Relaxed structures from a DFT study of Al on Zr's site next to Al on Zr's site in HfZrO4 (Pc); polar orthorhombic phase, Hf and Zr in alternate (001) planes

They can include metastable forms, forms that only their symmetry keeps from distorting, and reference structures, such as a clean host or a free molecule. Many lattices were held, and may come from another functional. Learned potentials proposed many of the starting structures, and made any amorphous part.

A supercell with the defect (2 Al, 24 Hf, 96 O and 22 Zr atoms, charge -2), relaxed in r2SCAN:
144
Lattice="-5.2731 -10.1022 5.0861 -5.25 5.0511 -10.1482 5.2808 -5.0511 -10.1641" pbc="T T T"
O -0.719 -0.24 -19.121
Al -0.302 -1.298 -17.664
O -1.512 0.241 -16.671
O -1.406 -4.864 -16.47
O -0.707 -2.145 -16
Hf -2.454 -1.107 -15.327
Hf -5.02 -9.004 -15.169
Hf -2.442 -6.239 -15.226
Hf 0.161 -3.831 -15.24
O -3.793 -5.227 -13.964
O -1.166 -4.854 -13.956
O -3.804 -0.184 -13.961
O -1.197 0.191 -14.049
O -1.882 -7.226 -13.457
O -1.923 -2.174 -13.47
O -4.516 -7.91 -13.424
O -4.562 -2.893 -13.406
O 0.705 -2.878 -13.433
Zr -2.711 -8.924 -12.69
Zr -5.435 -6.323 -12.655
Zr -0.117 -6.211 -12.676
Zr -2.756 -3.864 -12.691
Zr 2.497 -3.869 -12.681
Zr -0.159 -1.189 -12.731
Zr -2.779 1.189 -12.693
O -4.138 -10.374 -11.603
O -1.398 -9.938 -11.397
O -4.042 -5.263 -11.403
O 1.227 -5.24 -11.352
O -1.413 -4.883 -11.394
O 3.865 -4.852 -11.386
O -4.041 -0.162 -11.378
O -1.403 0.171 -11.45
O -3.366 -7.947 -10.871
O -0.737 -7.286 -10.904
O -3.351 -2.841 -10.883
O 1.904 -2.83 -10.92
O -5.988 -2.226 -10.872
O -0.711 -2.209 -10.875
O -3.329 2.196 -10.857
O -5.975 -7.247 -10.831
Hf -5.12 -9.018 -10.302
Hf -2.464 -11.283 -10.183
Hf -2.442 -6.263 -10.154
Hf -5.074 -3.896 -10.159
Hf -2.441 -1.163 -10.155
Hf 0.203 -8.921 -10.144
Hf 0.256 -3.857 -10.088
Hf -5.07 1.245 -10.079
Hf 2.916 -6.189 -10.022
O -3.853 -10.303 -8.973
O -1.19 -9.919 -8.874
O -3.783 -5.23 -8.884
O -6.424 -4.882 -8.877
O -1.115 -4.908 -8.878
O -3.805 -0.142 -8.859
O -6.438 0.175 -8.863
O -1.174 0.187 -8.919
O 1.694 -5.035 -8.805
O -1.939 -12.275 -8.359
O -4.564 -7.956 -8.388
O 0.722 -7.881 -8.382
O -4.544 -2.871 -8.364
O -7.176 -2.186 -8.351
O -1.92 -2.184 -8.373
O 3.362 -7.267 -8.269
O -7.203 -7.212 -8.32
O -1.922 -7.236 -8.342
O 0.726 -2.865 -8.285
O -4.579 2.315 -8.297
Zr -0.154 -11.311 -7.583
Zr -2.792 -8.942 -7.64
Zr 2.486 -8.922 -7.598
Zr -5.375 -6.275 -7.627
Zr -0.109 -6.233 -7.574
Zr -8.036 -3.876 -7.6
Zr -2.761 -3.865 -7.612
Zr -5.398 -1.195 -7.595
Zr -0.142 -1.174 -7.625
Zr -2.821 1.267 -7.606
Al 2.328 -3.754 -7.461
O -4.05 -10.296 -6.372
O -9.294 -5.264 -6.368
O 1.202 -10.27 -6.321
O -1.427 -9.934 -6.299
O -4.025 -5.241 -6.32
O 1.192 -5.181 -6.33
O -6.642 -4.851 -6.318
O -1.417 -4.854 -6.316
O -4.069 -0.163 -6.309
O -1.425 0.207 -6.349
O -8.616 -2.812 -5.868
O -0.71 -12.33 -5.788
O -3.338 -7.903 -5.823
O 1.877 -7.877 -5.809
O -5.946 -7.277 -5.827
O -0.712 -7.248 -5.799
O -3.348 -2.823 -5.835
O 1.912 -2.846 -5.844
O -5.969 -2.199 -5.791
O -0.732 -2.174 -5.809
O -3.349 2.175 -5.753
Hf -5.061 -8.953 -5.101
Hf 0.169 -8.943 -5.052
Hf -7.656 -6.228 -5.082
Hf -2.444 -6.229 -5.067
Hf -5.048 -3.87 -5.058
Hf 0.168 -3.849 -5.079
Hf -2.465 -1.14 -5.093
Hf -2.417 -11.365 -5.014
O -8.76 -4.98 -3.988
O -3.809 -10.297 -3.823
O -1.187 -9.998 -3.776
O -3.734 -5.206 -3.779
O -6.289 -4.905 -3.778
O -1.155 -4.869 -3.791
O -3.825 -0.176 -3.786
O -1.201 0.202 -3.811
O -4.533 -7.93 -3.313
O -1.905 -7.257 -3.294
O -7.157 -7.214 -3.272
O -4.529 -2.849 -3.256
O 0.721 -2.849 -3.304
O -1.923 -2.17 -3.33
O -1.954 -12.477 -3.238
Zr -2.772 -8.93 -2.538
Zr -5.351 -6.253 -2.514
Zr -0.133 -6.231 -2.518
Zr -2.74 -3.814 -2.478
Zr -0.162 -1.175 -2.544
O -4.056 -10.273 -1.266
O -1.438 -9.927 -1.236
O -4.041 -5.214 -1.228
O -1.416 -4.9 -1.234
O -3.382 -7.874 -0.759
O -0.755 -2.273 -0.833
O -6.004 -7.259 -0.722
O -3.339 -2.83 -0.663
Hf -2.47 -11.3 0.006
Hf -5.097 -8.926 -0.004
Hf -2.453 -6.228 0.017
O -3.833 -10.273 1.242
O -3.835 -5.234 1.288
O -4.57 -7.919 1.775
